Relaxed surfaces of BiSc2S2Zr (P-3m1)

Miller indices refer to the conventional cell with roughly a = 3.8 Å, c = 9.5 Å. A slab's termination, or an adsorbate's site, needn't be the most stable one. Unless it was free, the lattice is the bulk crystal's, which may come from another functional.

A (01-12) slab (5 Bi, 10 S, 10 Sc and 5 Zr atoms), relaxed in r2SCAN:
30
Lattice="3.8413 0 0 0 11.6415 0 0 0 26.3985" pbc="T T F"
Bi 0 11.571 7.333
S 0 4.055 7.57
Sc 1.921 2.248 7.709
S 0 7.658 7.682
Sc 1.921 9.376 8.05
Zr 1.921 5.857 8.065
Sc 0 4.199 10.23
Zr 0 7.682 10.398
Bi 1.921 1.894 10.488
S 1.921 5.878 10.533
Sc 0 11.271 10.503
S 1.921 9.546 10.554
Sc 1.921 6.07 13.009
Bi 0 3.803 13.199
S 0 7.785 13.186
Zr 1.921 9.623 13.199
S 0 11.462 13.212
Sc 1.921 1.535 13.389
S 1.921 9.7 15.844
S 1.921 1.727 15.865
Bi 1.921 5.711 15.91
Sc 0 7.975 15.895
Zr 0 11.565 16
Sc 0 3.406 16.168
Zr 1.921 1.748 18.333
Sc 1.921 9.871 18.349
Sc 1.921 5.357 18.69
S 0 11.589 18.716
S 0 3.55 18.828
Bi 0 7.675 19.066
